Relaxed structures from a DFT study of acetylacetone (enol) adsorbed on GaN(0001), with OH on three in four of the top Ga atoms and H2O on the rest

They can include metastable forms and reference structures, such as a clean host or a free molecule. Learned potentials proposed many of the starting structures, and made any amorphous part.

A slab (C5Ga48H32N48O14), relaxed in r2SCAN+rVV10 with the first 57 atoms held:
147
Lattice="11.0056 0 0 -5.5028 9.5311 0 0 0 33" pbc="T T F"
H 1.828 0.011 5
H -0.904 1.588 5.001
H 1.827 3.166 5.001
H 7.331 3.188 5
H 4.599 4.765 5.001
H 7.33 6.343 5
H 1.828 6.365 5.001
H -0.904 7.942 5.001
H 1.827 9.52 5.001
N 7.339 0.003 6.021
N 4.586 1.588 5.954
N 10.085 1.588 6.021
N 1.836 3.18 6.021
N 7.339 3.174 6.02
N -0.917 4.766 5.954
N 4.582 4.765 6.021
N -3.667 6.357 6.02
N 1.836 6.351 6.021
N -0.921 7.942 6.021
N 4.586 7.942 5.954
N -3.667 9.528 6.02
Ga 3.708 0.068 6.604
Ga 0.917 1.588 6.64
Ga 6.341 1.589 6.604
Ga 3.708 3.109 6.604
Ga -1.795 3.245 6.604
Ga 0.839 4.766 6.604
Ga 6.42 4.765 6.64
Ga -1.795 6.286 6.604
Ga 3.708 6.422 6.604
Ga 0.917 7.942 6.64
Ga 6.342 7.943 6.604
Ga 3.708 9.463 6.603
N 3.668 0 8.56
N 9.171 0 8.56
N 0.917 1.589 8.56
N 6.42 1.589 8.56
N -1.834 3.177 8.56
N 3.668 3.177 8.56
N 0.917 4.766 8.56
N 6.42 4.766 8.56
N -1.834 6.354 8.56
N 3.668 6.354 8.56
N -4.586 7.943 8.56
N 0.917 7.943 8.56
Ga 1.834 0 9.198
Ga 7.337 0 9.198
Ga -0.917 1.589 9.198
Ga 4.586 1.589 9.198
Ga 1.834 3.177 9.198
Ga 7.337 3.177 9.198
Ga -0.917 4.766 9.198
Ga 4.586 4.766 9.198
Ga -3.668 6.354 9.198
Ga 1.834 6.354 9.198
Ga -0.917 7.943 9.198
Ga 4.586 7.943 9.198
N -0.912 1.602 11.132
N 1.836 3.174 11.143
N 7.337 3.162 11.146
N -0.917 4.772 11.141
N 4.587 4.77 11.142
N 7.337 6.339 11.132
N 1.827 6.358 11.144
N -0.912 7.94 11.145
N 4.586 7.955 11.134
N -3.667 9.525 11.128
N 4.592 1.592 11.155
N 1.823 9.528 11.153
Ga 9.169 0.021 11.771
Ga 0.919 1.576 11.776
Ga 6.421 1.583 11.832
Ga -1.832 3.189 11.795
Ga 3.671 3.179 11.783
Ga 0.912 4.765 11.787
Ga 6.428 4.751 11.786
Ga -1.84 6.355 11.798
Ga 3.665 6.369 11.764
Ga -4.578 7.931 11.767
Ga 0.914 7.94 11.822
Ga -1.835 9.528 11.784
N 3.659 0 13.713
N 9.182 0.039 13.702
N 0.932 1.567 13.707
N -1.83 3.199 13.73
N 3.668 3.2 13.749
N 6.42 4.731 13.72
N 0.918 4.757 13.735
N -1.857 6.354 13.737
N 3.676 6.389 13.708
N 6.427 7.919 13.698
N 6.416 1.57 13.814
N 0.913 7.925 13.781
Ga 1.822 3.165 14.302
Ga 4.596 4.792 14.281
Ga 4.602 7.981 14.265
Ga -0.899 1.62 14.361
Ga 4.556 1.578 14.385
Ga 7.358 3.166 14.42
Ga -0.919 4.781 14.402
Ga 1.848 6.337 14.388
Ga 7.318 6.338 14.386
Ga -0.948 7.945 14.387
Ga -3.668 9.51 14.369
Ga 1.863 9.503 14.419
O 4.175 1.651 16.19
O -0.597 1.797 16.168
O 1.857 2.869 16.223
O 7.657 3.371 16.227
O -0.717 5.077 16.206
O 4.577 5.081 16.198
O 2.198 6.097 16.184
O 6.965 6.202 16.203
O -1.133 8.125 16.201
O 4.683 8.228 16.183
O -3.928 9.354 16.193
O 2.335 9.404 16.193
H 2.672 2.287 16.393
H 1.006 2.383 16.44
H 3.692 5.548 16.397
H 5.389 5.657 16.387
H 5.547 8.723 16.383
H 3.859 8.771 16.404
H 7.345 5.35 16.487
H -3.26 8.736 16.53
H 4.226 0.764 16.58
H 9.607 2.119 16.603
H 1.454 5.662 16.624
H -1.031 7.245 16.593
H -1.338 4.533 16.704
H 7.1 2.856 16.829
H 1.718 8.966 16.798
H 4.535 3.559 18.127
H 6.768 0.833 18.478
O 6.457 1.81 18.526
O 1.032 8.865 18.62
H -0.287 6.732 18.788
C 5.207 1.743 18.951
H -1.872 7.54 18.98
C -0.164 8.849 19.006
C 4.535 3.054 19.096
C 4.616 0.53 19.213
C -0.826 7.535 19.288
H 3.512 2.941 19.446
H 3.589 0.5 19.546
H 5.095 3.68 19.794
H -0.799 7.348 20.366

A slab (C5Ga48H32N48O14), relaxed in r2SCAN+rVV10 with the first 57 atoms held:
147
Lattice="11.0056 0 0 -5.5028 9.5311 0 0 0 33" pbc="T T F"
H 1.828 0.011 5
H -0.904 1.588 5.001
H 1.827 3.166 5.001
H 7.331 3.188 5
H 4.599 4.765 5.001
H 7.33 6.343 5
H 1.828 6.365 5.001
H -0.904 7.942 5.001
H 1.827 9.52 5.001
N 7.339 0.003 6.021
N 4.586 1.588 5.954
N 10.085 1.588 6.021
N 1.836 3.18 6.021
N 7.339 3.174 6.02
N -0.917 4.766 5.954
N 4.582 4.765 6.021
N -3.667 6.357 6.02
N 1.836 6.351 6.021
N -0.921 7.942 6.021
N 4.586 7.942 5.954
N -3.667 9.528 6.02
Ga 3.708 0.068 6.604
Ga 0.917 1.588 6.64
Ga 6.341 1.589 6.604
Ga 3.708 3.109 6.604
Ga -1.795 3.245 6.604
Ga 0.839 4.766 6.604
Ga 6.42 4.765 6.64
Ga -1.795 6.286 6.604
Ga 3.708 6.422 6.604
Ga 0.917 7.942 6.64
Ga 6.342 7.943 6.604
Ga 3.708 9.463 6.603
N 3.668 0 8.56
N 9.171 0 8.56
N 0.917 1.589 8.56
N 6.42 1.589 8.56
N -1.834 3.177 8.56
N 3.668 3.177 8.56
N 0.917 4.766 8.56
N 6.42 4.766 8.56
N -1.834 6.354 8.56
N 3.668 6.354 8.56
N -4.586 7.943 8.56
N 0.917 7.943 8.56
Ga 1.834 0 9.198
Ga 7.337 0 9.198
Ga -0.917 1.589 9.198
Ga 4.586 1.589 9.198
Ga 1.834 3.177 9.198
Ga 7.337 3.177 9.198
Ga -0.917 4.766 9.198
Ga 4.586 4.766 9.198
Ga -3.668 6.354 9.198
Ga 1.834 6.354 9.198
Ga -0.917 7.943 9.198
Ga 4.586 7.943 9.198
N -0.912 1.603 11.131
N 1.836 3.174 11.143
N 7.337 3.162 11.146
N -0.917 4.772 11.141
N 4.587 4.769 11.143
N 7.337 6.338 11.132
N 1.827 6.357 11.142
N -0.913 7.94 11.144
N 4.586 7.954 11.134
N -3.666 9.525 11.129
N 4.592 1.592 11.155
N 1.823 9.53 11.153
Ga 9.17 0.021 11.768
Ga 0.919 1.575 11.777
Ga 6.42 1.585 11.834
Ga -1.833 3.189 11.796
Ga 3.67 3.179 11.784
Ga 6.429 4.75 11.787
Ga 0.911 4.765 11.788
Ga -1.839 6.355 11.799
Ga 3.664 6.369 11.763
Ga -4.577 7.93 11.766
Ga 0.913 7.939 11.818
Ga -1.835 9.528 11.786
N 9.184 0.04 13.698
N 0.933 1.566 13.708
N -1.831 3.199 13.731
N 6.421 4.729 13.721
N 0.918 4.757 13.737
N -1.857 6.355 13.739
N 3.674 6.39 13.707
N 6.428 7.918 13.697
N -1.843 9.529 13.715
N 6.414 1.572 13.818
N 3.668 3.2 13.752
N 0.913 7.924 13.774
Ga 1.821 3.165 14.303
Ga 4.596 4.794 14.278
Ga 4.602 7.982 14.263
Ga -0.898 1.621 14.361
Ga 4.555 1.578 14.391
Ga 7.358 3.166 14.432
Ga -0.92 4.781 14.403
Ga 1.847 6.339 14.387
Ga 7.318 6.337 14.384
Ga -0.944 7.944 14.388
Ga -3.666 9.508 14.37
Ga 1.864 9.503 14.405
O 4.152 1.642 16.192
O -0.602 1.791 16.169
O 1.841 2.872 16.224
O 7.675 3.385 16.232
O -0.723 5.07 16.209
O 4.585 5.1 16.192
O 2.182 6.103 16.189
O 6.966 6.202 16.202
O -1.095 8.11 16.208
O 4.688 8.224 16.18
O -3.932 9.351 16.194
O 2.328 9.369 16.179
H 2.651 2.285 16.397
H 0.986 2.389 16.436
H 3.706 5.565 16.397
H 5.407 5.671 16.377
H 5.553 8.723 16.379
H 3.864 8.762 16.403
H 7.346 5.349 16.485
H -3.269 8.733 16.54
H 4.216 0.757 16.585
H 9.607 2.131 16.601
H 1.447 5.63 16.606
H -1.047 7.215 16.579
H -1.358 4.53 16.696
H 1.702 8.895 16.742
H 7.128 2.898 16.871
H 4.535 3.691 18.082
O 6.459 1.947 18.483
H 6.858 0.515 18.556
H -0.253 6.93 18.669
O 1.172 9.04 18.728
C 5.264 1.875 18.883
C 4.475 3.136 19.018
C -0.087 8.996 19.107
C 4.677 0.62 19.214
H 3.432 2.948 19.268
C -0.597 7.639 19.424
H 3.645 0.569 19.529
H -1.683 7.623 19.482
H 4.927 3.753 19.798
H -0.184 7.312 20.382

A slab (C5Ga48H32N48O14), relaxed in r2SCAN+rVV10 with the first 57 atoms held:
147
Lattice="11.0056 0 0 -5.5028 9.5311 0 0 0 33" pbc="T T F"
H 1.828 0.011 5
H -0.904 1.588 5.001
H 1.827 3.166 5.001
H 7.331 3.188 5
H 4.599 4.765 5.001
H 7.33 6.343 5
H 1.828 6.365 5.001
H -0.904 7.942 5.001
H 1.827 9.52 5.001
N 7.339 0.003 6.021
N 4.586 1.588 5.954
N 10.085 1.588 6.021
N 1.836 3.18 6.021
N 7.339 3.174 6.02
N -0.917 4.766 5.954
N 4.582 4.765 6.021
N -3.667 6.357 6.02
N 1.836 6.351 6.021
N -0.921 7.942 6.021
N 4.586 7.942 5.954
N -3.667 9.528 6.02
Ga 3.708 0.068 6.604
Ga 0.917 1.588 6.64
Ga 6.341 1.589 6.604
Ga 3.708 3.109 6.604
Ga -1.795 3.245 6.604
Ga 0.839 4.766 6.604
Ga 6.42 4.765 6.64
Ga -1.795 6.286 6.604
Ga 3.708 6.422 6.604
Ga 0.917 7.942 6.64
Ga 6.342 7.943 6.604
Ga 3.708 9.463 6.603
N 3.668 0 8.56
N 9.171 0 8.56
N 0.917 1.589 8.56
N 6.42 1.589 8.56
N -1.834 3.177 8.56
N 3.668 3.177 8.56
N 0.917 4.766 8.56
N 6.42 4.766 8.56
N -1.834 6.354 8.56
N 3.668 6.354 8.56
N -4.586 7.943 8.56
N 0.917 7.943 8.56
Ga 1.834 0 9.198
Ga 7.337 0 9.198
Ga -0.917 1.589 9.198
Ga 4.586 1.589 9.198
Ga 1.834 3.177 9.198
Ga 7.337 3.177 9.198
Ga -0.917 4.766 9.198
Ga 4.586 4.766 9.198
Ga -3.668 6.354 9.198
Ga 1.834 6.354 9.198
Ga -0.917 7.943 9.198
Ga 4.586 7.943 9.198
N -0.914 1.602 11.132
N 4.582 1.59 11.149
N 1.836 3.174 11.144
N 7.334 3.164 11.142
N -0.915 4.779 11.14
N 4.59 4.77 11.145
N 7.338 6.34 11.136
N 1.829 6.355 11.143
N -0.913 7.943 11.145
N 4.584 7.955 11.138
N -3.669 9.523 11.131
N 1.824 9.525 11.146
Ga 9.166 0.022 11.771
Ga 0.918 1.576 11.776
Ga 6.412 1.58 11.811
Ga -1.832 3.195 11.786
Ga 3.672 3.18 11.786
Ga 0.913 4.764 11.79
Ga 6.431 4.752 11.793
Ga -1.838 6.359 11.804
Ga 3.665 6.367 11.767
Ga 0.913 7.937 11.816
Ga 6.424 7.93 11.773
Ga -1.839 9.528 11.792
N 9.174 0.045 13.709
N 0.929 1.567 13.708
N -1.83 3.213 13.714
N 6.43 4.731 13.735
N 0.923 4.752 13.74
N -1.851 6.365 13.747
N 3.676 6.385 13.712
N 6.419 7.915 13.709
N -1.853 9.529 13.726
N 6.397 1.561 13.768
N 3.674 3.2 13.754
N 0.917 7.92 13.769
Ga 1.828 3.161 14.297
Ga 4.603 4.792 14.294
Ga 4.59 7.982 14.267
Ga -0.904 1.637 14.353
Ga 4.558 1.578 14.393
Ga 7.351 3.143 14.397
Ga -0.922 4.786 14.408
Ga 1.846 6.334 14.395
Ga 7.331 6.334 14.393
Ga -0.936 7.95 14.401
Ga -3.678 9.508 14.373
Ga 1.845 9.512 14.39
O 4.187 1.639 16.207
O -0.662 1.898 16.157
O 1.903 2.887 16.221
O 7.556 3.026 16.207
O 4.643 5.094 16.203
O -0.797 5.225 16.18
O 2.231 6.175 16.192
O 6.941 6.303 16.203
O -1.02 8.182 16.219
O 4.637 8.279 16.19
O -4.008 9.408 16.199
O 2.162 9.463 16.213
H 2.731 2.312 16.397
H 3.793 5.582 16.432
H 5.492 5.64 16.382
H 3.827 8.812 16.423
H 5.505 8.791 16.369
H 7.238 2.168 16.522
H 9.523 2.292 16.501
H 1.072 2.408 16.479
H 4.234 0.739 16.569
H -0.957 7.308 16.634
H -3.414 8.745 16.581
H 1.487 5.781 16.666
H 7.538 5.761 16.742
H 1.506 8.907 16.654
H -0.661 4.502 16.808
H 5.723 3.63 18.095
H -0.017 1.155 18.457
H -1.896 4.718 18.558
O 8.096 4.874 18.606
O -0.651 3.855 18.689
C 7.606 3.727 19.027
C -1.161 2.791 19.137
C 6.128 3.668 19.11
C 8.442 2.676 19.339
C -0.261 1.628 19.415
H 5.742 4.571 19.585
H 8.019 1.752 19.702
H 5.794 2.787 19.654
H 0.672 1.983 19.853
H 10.279 0.886 20.062

A slab (C5Ga48H32N48O14), relaxed in r2SCAN+rVV10 with the first 57 atoms held:
147
Lattice="11.0056 0 0 -5.5028 9.5311 0 0 0 33" pbc="T T F"
H 1.828 0.011 5
H -0.904 1.588 5.001
H 1.827 3.166 5.001
H 7.331 3.188 5
H 4.599 4.765 5.001
H 7.33 6.343 5
H 1.828 6.365 5.001
H -0.904 7.942 5.001
H 1.827 9.52 5.001
N 7.339 0.003 6.021
N 4.586 1.588 5.954
N 10.085 1.588 6.021
N 1.836 3.18 6.021
N 7.339 3.174 6.02
N -0.917 4.766 5.954
N 4.582 4.765 6.021
N -3.667 6.357 6.02
N 1.836 6.351 6.021
N -0.921 7.942 6.021
N 4.586 7.942 5.954
N -3.667 9.528 6.02
Ga 3.708 0.068 6.604
Ga 0.917 1.588 6.64
Ga 6.341 1.589 6.604
Ga 3.708 3.109 6.604
Ga -1.795 3.245 6.604
Ga 0.839 4.766 6.604
Ga 6.42 4.765 6.64
Ga -1.795 6.286 6.604
Ga 3.708 6.422 6.604
Ga 0.917 7.942 6.64
Ga 6.342 7.943 6.604
Ga 3.708 9.463 6.603
N 3.668 0 8.56
N 9.171 0 8.56
N 0.917 1.589 8.56
N 6.42 1.589 8.56
N -1.834 3.177 8.56
N 3.668 3.177 8.56
N 0.917 4.766 8.56
N 6.42 4.766 8.56
N -1.834 6.354 8.56
N 3.668 6.354 8.56
N -4.586 7.943 8.56
N 0.917 7.943 8.56
Ga 1.834 0 9.198
Ga 7.337 0 9.198
Ga -0.917 1.589 9.198
Ga 4.586 1.589 9.198
Ga 1.834 3.177 9.198
Ga 7.337 3.177 9.198
Ga -0.917 4.766 9.198
Ga 4.586 4.766 9.198
Ga -3.668 6.354 9.198
Ga 1.834 6.354 9.198
Ga -0.917 7.943 9.198
Ga 4.586 7.943 9.198
N -0.914 1.602 11.132
N 1.837 3.175 11.142
N 7.336 3.164 11.144
N -0.917 4.775 11.141
N 4.586 4.771 11.142
N 7.34 6.341 11.134
N 1.828 6.357 11.144
N -0.913 7.94 11.146
N 4.585 7.955 11.136
N -3.666 9.523 11.129
N 1.823 9.527 11.15
N 4.59 1.591 11.152
Ga 9.167 0.021 11.77
Ga 0.921 1.576 11.77
Ga 6.419 1.583 11.824
Ga -1.831 3.193 11.792
Ga 3.672 3.178 11.784
Ga 0.911 4.765 11.79
Ga 6.427 4.754 11.783
Ga -1.837 6.355 11.808
Ga 3.664 6.369 11.766
Ga -4.579 7.93 11.768
Ga 0.913 7.939 11.82
Ga -1.834 9.527 11.789
N 9.178 0.04 13.704
N 0.935 1.566 13.697
N -1.831 3.205 13.727
N 6.418 4.737 13.715
N 0.918 4.753 13.738
N 3.675 6.389 13.713
N 6.423 7.918 13.702
N -1.842 9.529 13.722
N 6.413 1.57 13.797
N 3.673 3.197 13.75
N -1.854 6.355 13.753
N 0.914 7.924 13.774
Ga -0.899 1.625 14.346
Ga 1.826 3.161 14.297
Ga 4.597 4.792 14.284
Ga 4.596 7.984 14.268
Ga 4.562 1.578 14.393
Ga 7.353 3.165 14.4
Ga -0.92 4.776 14.424
Ga 1.846 6.337 14.389
Ga 7.318 6.337 14.39
Ga -0.94 7.945 14.401
Ga -3.67 9.51 14.362
Ga 1.857 9.508 14.409
O -0.563 1.81 16.136
O 4.232 1.643 16.213
O 1.898 2.849 16.211
O 7.61 3.327 16.209
O -0.695 5.106 16.216
O 4.583 5.072 16.203
O 2.171 6.109 16.192
O 6.962 6.22 16.209
O -1.057 8.152 16.221
O 4.689 8.248 16.19
O -3.929 9.357 16.19
O 2.25 9.398 16.204
H 1.061 2.341 16.433
H 2.727 2.289 16.393
H 3.712 5.538 16.415
H 5.401 5.638 16.396
H 5.559 8.747 16.371
H 7.388 5.405 16.527
H -3.263 8.741 16.533
H 3.885 8.782 16.452
H 4.285 0.745 16.576
H 9.687 2.178 16.614
H 1.407 5.663 16.59
H -0.996 7.274 16.63
H 6.99 2.812 16.737
H 1.59 8.893 16.695
H -1.125 4.476 16.81
H 1.876 4.373 18.6
H 6.248 8.217 18.58
O -1.027 3.095 18.705
H 0.307 5.218 18.741
H 9.695 1.541 18.781
O 10.001 0.583 18.919
C 0.195 3.1 19
C 0.921 4.408 19.127
C 0.285 0.673 19.17
C 0.917 1.891 19.23
H 1.976 1.929 19.444
C -4.544 8.902 19.403
H -3.468 9.025 19.502
H 1.14 4.598 20.182
H 6.066 8.444 20.312

A slab (C5Ga48H32N48O14), relaxed in r2SCAN+rVV10 with the first 57 atoms held:
147
Lattice="11.0056 0 0 -5.5028 9.5311 0 0 0 33" pbc="T T F"
H 1.828 0.011 5
H -0.904 1.588 5.001
H 1.827 3.166 5.001
H 7.331 3.188 5
H 4.599 4.765 5.001
H 7.33 6.343 5
H 1.828 6.365 5.001
H -0.904 7.942 5.001
H 1.827 9.52 5.001
N 7.339 0.003 6.021
N 4.586 1.588 5.954
N 10.085 1.588 6.021
N 1.836 3.18 6.021
N 7.339 3.174 6.02
N -0.917 4.766 5.954
N 4.582 4.765 6.021
N -3.667 6.357 6.02
N 1.836 6.351 6.021
N -0.921 7.942 6.021
N 4.586 7.942 5.954
N -3.667 9.528 6.02
Ga 3.708 0.068 6.604
Ga 0.917 1.588 6.64
Ga 6.341 1.589 6.604
Ga 3.708 3.109 6.604
Ga -1.795 3.245 6.604
Ga 0.839 4.766 6.604
Ga 6.42 4.765 6.64
Ga -1.795 6.286 6.604
Ga 3.708 6.422 6.604
Ga 0.917 7.942 6.64
Ga 6.342 7.943 6.604
Ga 3.708 9.463 6.603
N 3.668 0 8.56
N 9.171 0 8.56
N 0.917 1.589 8.56
N 6.42 1.589 8.56
N -1.834 3.177 8.56
N 3.668 3.177 8.56
N 0.917 4.766 8.56
N 6.42 4.766 8.56
N -1.834 6.354 8.56
N 3.668 6.354 8.56
N -4.586 7.943 8.56
N 0.917 7.943 8.56
Ga 1.834 0 9.198
Ga 7.337 0 9.198
Ga -0.917 1.589 9.198
Ga 4.586 1.589 9.198
Ga 1.834 3.177 9.198
Ga 7.337 3.177 9.198
Ga -0.917 4.766 9.198
Ga 4.586 4.766 9.198
Ga -3.668 6.354 9.198
Ga 1.834 6.354 9.198
Ga -0.917 7.943 9.198
Ga 4.586 7.943 9.198
N -0.916 1.587 11.146
N 4.589 1.593 11.149
N 1.832 3.17 11.138
N 7.341 3.169 11.139
N -0.916 4.771 11.138
N 4.585 4.774 11.137
N 1.837 6.349 11.135
N 7.333 6.347 11.129
N -0.918 7.94 11.141
N 4.582 7.965 11.147
N -3.66 9.526 11.134
N 7.331 0 11.159
Ga 3.674 0.002 11.796
Ga 9.164 0.017 11.814
Ga 0.92 1.574 11.783
Ga 6.417 1.597 11.812
Ga -1.827 3.185 11.794
Ga 3.669 3.182 11.778
Ga 0.914 4.762 11.783
Ga 6.425 4.758 11.776
Ga -1.845 6.351 11.792
Ga 3.672 6.372 11.775
Ga -4.581 7.937 11.778
Ga 0.914 7.926 11.786
N 3.687 0.006 13.74
N 0.934 1.563 13.712
N -1.818 3.191 13.724
N 3.669 3.199 13.73
N 6.418 4.742 13.698
N 0.921 4.751 13.725
N -1.865 6.345 13.731
N 3.688 6.393 13.72
N 0.913 7.896 13.721
N 6.424 7.933 13.708
N 9.147 0.032 13.808
N 6.415 1.595 13.783
Ga 1.832 3.166 14.302
Ga 4.602 4.783 14.289
Ga 4.608 7.974 14.341
Ga 1.784 9.499 14.34
Ga -0.891 1.631 14.404
Ga 4.577 1.602 14.413
Ga 7.363 3.187 14.399
Ga -0.917 4.773 14.401
Ga 1.855 6.325 14.376
Ga 7.31 6.339 14.388
Ga -0.94 7.918 14.352
Ga -3.649 9.513 14.374
O 4.208 1.754 16.201
O -0.494 1.924 16.168
O 1.909 2.9 16.213
O 7.578 3.462 16.186
O -0.71 5.075 16.198
O 4.618 5.068 16.199
O 2.208 6.109 16.171
O 6.989 6.172 16.199
O -0.852 7.94 16.2
O 4.907 8.148 16.228
O 1.367 9.219 16.168
O -3.787 9.3 16.202
H 0.513 8.667 16.314
H 1.076 2.379 16.439
H 2.766 2.387 16.416
H 3.752 5.541 16.411
H 5.449 5.632 16.378
H 5.863 8.497 16.356
H 7.362 5.303 16.453
H -0.874 7.013 16.508
H 1.464 5.668 16.607
H -2.986 8.884 16.555
H -1.134 4.362 16.692
H 9.921 1.503 16.814
H 7.194 2.816 16.802
H 4.307 8.743 16.834
H 6.922 0.417 16.888
H 4.929 1.737 16.852
O 9.04 0.167 17.656
O 6.548 1.512 17.839
C 8.883 0.037 18.907
C 6.809 1.421 19.086
H 4.254 7.66 19.221
H 5.368 8.998 19.432
C 7.869 0.689 19.632
C 4.345 8.67 19.63
H 5.849 3.204 19.717
H 4.854 1.766 19.848
C 5.866 2.149 20
H 7.904 0.607 20.71
H 4.171 8.635 20.703
H 6.136 2.059 21.05
